Relaxed surfaces of Sc4Pb3O12 (R3)

Miller indices refer to the conventional cell with roughly a = 9.6 Å, c = 8.9 Å. A slab's termination, or an adsorbate's site, needn't be the most stable one. Unless it was free, the lattice is the bulk crystal's, which may come from another functional.

A (0001) slab (48 O, 12 Pb and 16 Sc atoms), relaxed in r2SCAN with the first 32 atoms held:
76
Lattice="9.6013 0 0 4.8007 8.315 0 0 0 25.7599" pbc="T T F"
O 3.633 1.25 10.938
O 6.702 2.521 10.938
O 4.067 4.544 10.938
Sc 5.601 0.584 11.33
Sc 2.506 3.172 11.33
Sc 6.295 4.559 11.33
Sc 9.601 5.543 11.267
Pb 8.769 2.119 11.59
Pb 12.982 6.535 11.59
Pb 7.052 7.976 11.59
O 7.657 0.22 11.985
O 1.163 1.574 11.985
O 5.583 6.521 11.985
O 8.452 4.118 12.421
O 11.41 5.261 12.421
O 8.942 7.251 12.421
O 5.569 1.081 13.339
O 2.952 2.952 13.339
O 5.881 4.282 13.339
O 8.868 1.772 13.882
O 13.234 6.793 13.882
O 6.702 8.064 13.882
Sc 4.801 2.772 14.211
Sc 7.306 0.4 14.274
Sc 1.494 1.787 14.274
Sc 5.601 6.127 14.274
Pb 8.182 3.763 14.534
Pb 11.853 5.204 14.534
Pb 8.769 7.663 14.534
O 10.383 3.749 14.929
O 7.657 5.763 14.929
O 10.764 7.118 14.929
O 7.647 0.424 7.621
O 1.344 1.48 7.621
O 5.411 6.411 7.621
O 8.448 4.019 7.953
O 11.498 5.306 7.953
O 8.858 7.304 7.953
Sc 0 0 8.289
Sc 10.446 3.398 8.426
Sc 7.321 5.885 8.426
Sc 11.037 7.347 8.426
Pb 3.283 0.936 8.605
Pb 7.15 2.375 8.605
Pb 3.969 5.004 8.605
O 5.479 1.051 8.955
O 2.971 3.045 8.955
O 5.952 4.219 8.955
O 9.058 1.74 9.511
O 13.167 6.974 9.511
O 6.579 7.916 9.511
O 10.428 3.886 10.389
O 7.753 5.656 10.389
O 10.623 7.088 10.389
O 3.679 1.323 15.391
O 6.616 2.525 15.391
O 4.107 4.468 15.391
O 7.78 0.207 16.262
O 1.09 1.474 16.262
O 5.532 6.634 16.262
O 8.431 4.143 16.876
O 11.399 5.23 16.876
O 8.973 7.257 16.876
Sc 10.362 3.253 17.105
Sc 7.237 6.029 17.105
Sc 11.204 7.348 17.105
Sc 0 0 17.353
Pb 3.398 0.954 17.506
Pb 7.076 2.466 17.506
Pb 3.928 4.895 17.506
O 5.611 0.958 17.941
O 2.825 2.977 17.941
O 5.966 4.38 17.941
O 8.987 1.894 18.212
O 13.068 6.836 18.212
O 6.749 7.9 18.212

A (3-1-21) slab (48 O, 12 Pb and 16 Sc atoms), relaxed in r2SCAN with the first 35 atoms held:
76
Lattice="6.2767 0 0 3.0766 12.6476 0 0 0 25.7743" pbc="T T F"
O 1.837 3.505 10.738
O 5.268 8.774 10.658
O 1.975 0.322 10.821
O 5.485 1.867 10.926
Sc 3.07 5.429 11.149
Pb 3.329 1.935 11.297
Sc 9.278 12.517 11.349
Pb 6.162 3.85 11.448
Sc 3.228 8.82 11.447
Sc 5.995 10.808 11.513
Pb 6.368 7.262 11.626
O 3.926 10.738 11.787
O 7.521 9.229 12.055
O 7.376 12.246 12.068
O 4.098 3.921 12.218
O 3.818 6.997 12.275
O 7.466 5.515 12.402
O 3.033 1.737 13.372
O 0.217 0.249 13.46
O 6.335 3.344 13.619
O 5.98 10.722 13.699
O 6.118 7.539 13.782
O 3.351 9.084 13.887
Sc 4.137 -0.001 14.11
Sc 4.068 7.086 14.309
Pb 7.473 9.152 14.258
Sc 4.295 3.389 14.408
Pb 4.029 11.067 14.408
Sc 7.061 5.378 14.474
Pb 1.158 1.831 14.587
O 4.993 5.308 14.748
O 2.311 3.799 15.016
O 2.166 6.816 15.029
O 4.885 1.566 15.236
O 8.241 11.138 15.179
O 4.254 0.025 7.485
O 4.211 11.039 7.564
O 7.115 8.99 7.688
O 1.072 1.666 7.893
O 7.19 5.717 7.91
O 4.298 7.321 7.86
Pb 2.159 7.368 8.342
Sc 8.264 10.945 8.261
Pb 2.319 0.075 8.48
Sc 5.205 5.423 8.522
Pb 5.097 9.306 8.47
Sc 5.386 1.5 8.618
Sc 1.762 3.587 8.64
O 5.962 3.579 8.784
O 3.404 2.091 9.107
O 3.267 4.997 9.056
O 2.992 9.312 9.305
O 6.375 10.932 9.423
O 8.974 12.357 9.421
O 1.94 7.118 10.438
O 5.388 5.69 10.517
O 2.27 0.147 15.389
O 7.193 8.939 16.346
O 4.282 7.505 16.363
O 4.195 10.637 16.491
O 7.102 5.31 16.72
O 0.85 2.187 16.795
O 4.582 3.637 16.861
Sc 2.067 7.284 17.082
Sc 5.122 1.591 17.204
Pb 2.406 3.63 17.219
Pb 5.113 5.727 17.256
Sc 8.353 10.63 17.306
Sc 4.962 12.563 17.407
Pb 5.193 9.102 17.607
O 9.171 12.52 17.77
O 3.18 1.546 17.888
O 3.087 5.558 18.028
O 6.319 11.015 18.009
O 2.957 8.978 18.132
O 6.224 7.346 18.311
